Relaxed structures: Pm-3m LaPd3(111) on P-3m1 CaO2H2(0001)

1 cell of LaPd3(111) on 3 of CaO2H2(0001), with [1-10] along [1-100]; the film is strained by +4.6% and +4.6% in the plane and −4.0% along its normal. The learned potential PET-MAD placed the film on the substrate, for up to three pairs of terminations. DFT then relaxed up to 6 Å on each side of the interface, with the rest of the substrate held and the rest of the film rigid, and the same atoms of each slab alone.

The interface (12 Ca, 24 H, 5 La, 24 O and 15 Pd atoms), relaxed in r2SCAN+rVV10:
80
Lattice="0 6.1879 0 -5.3589 -3.094 0 0 0 43.2" pbc="T T F"
H -5.351 1.021 6.916
H -1.778 1.021 6.916
H -3.564 4.114 6.916
O -5.355 1.023 7.873
O -1.782 1.023 7.873
O -3.569 4.117 7.873
Ca -3.567 -0.009 9.007
Ca -5.354 3.085 9.007
Ca -1.781 3.085 9.007
O -5.354 -1.039 10.157
O -3.567 2.055 10.157
O -1.781 5.149 10.157
H -3.573 2.052 11.118
H 0 2.052 11.118
H -1.786 5.146 11.118
H -3.575 -2.063 11.698
H -1.788 1.031 11.698
H -0.002 4.125 11.698
O -3.573 -2.063 12.66
O -1.786 1.031 12.66
O 0 4.125 12.66
Ca -3.573 0 13.809
Ca 0 0 13.809
Ca -1.786 3.094 13.809
O -1.786 -1.031 14.958
O -3.573 2.063 14.958
O 0 2.063 14.958
H -1.786 -1.031 15.925
H -3.573 2.063 15.925
H 0 2.063 15.925
H -3.573 -2.063 16.422
H -1.786 1.031 16.422
H 0 4.125 16.422
O -3.573 -2.063 17.389
O -1.786 1.031 17.389
O 0 4.125 17.389
Ca -3.573 0 18.538
Ca 0 0 18.538
Ca -1.786 3.094 18.538
O -1.786 -1.031 19.687
O -3.573 2.063 19.687
O 0 2.063 19.687
H -0.111 1.997 20.642
H -3.559 2.196 20.641
H -1.667 5.09 20.641
H -3.56 -1.858 21.201
H -1.961 0.906 21.193
H -5.176 0.985 21.191
O -1.818 1.016 22.14
O -5.321 1.055 22.141
O -3.561 -2.007 22.154
Ca -5.347 -3.072 23.248
Ca -1.762 3.103 23.205
Ca -3.577 0.037 23.409
O -0.035 2.053 24.305
O -3.514 2.25 24.484
O -1.823 5.076 24.538
H -1.456 -0.568 25.283
H -3.82 1.846 25.33
H -0.214 1.905 25.264
La -2.717 3.901 26.755
Pd -5.223 -0.473 27.242
Pd -2.696 0.841 27.183
Pd -5.32 2.362 27.188
Pd -3.458 -0.76 29.362
La -0.842 0.913 29.364
Pd -3.501 2.491 29.353
Pd -0.998 3.999 29.36
Pd -4.43 -2.201 31.657
Pd -1.75 -0.654 31.657
La -4.43 0.893 31.657
Pd -1.75 2.44 31.657
Pd -2.558 0.896 33.95
Pd -0.005 2.374 33.951
La -2.646 3.99 33.971
Pd -0.004 5.607 33.952
Pd -3.568 -0.593 36.162
Pd -3.564 2.39 36.163
Pd -0.801 3.989 36.164
La -0.858 0.902 36.329

The strained slab of Pm-3m LaPd3(111) alone (5 La and 15 Pd atoms), relaxed in r2SCAN+rVV10:
20
Lattice="0 6.1879 0 -5.3589 -3.094 0 0 0 22.4" pbc="T T F"
La -2.639 4 6.503
Pd -5.254 -0.544 6.713
Pd -2.741 0.904 6.708
Pd -5.259 2.359 6.707
Pd -3.48 -0.709 8.902
La -0.844 0.91 8.873
Pd -3.488 2.516 8.902
Pd -0.927 4.005 8.9
Pd -4.417 -2.188 11.201
Pd -1.738 -0.641 11.201
La -4.417 0.906 11.201
Pd -1.738 2.453 11.201
Pd -5.351 -0.707 13.494
Pd -2.545 0.909 13.493
Pd -5.351 2.526 13.496
La -2.634 4.003 13.515
Pd -3.555 -0.58 15.706
Pd -3.551 2.403 15.707
Pd -0.788 4.002 15.708
La -0.846 0.915 15.873
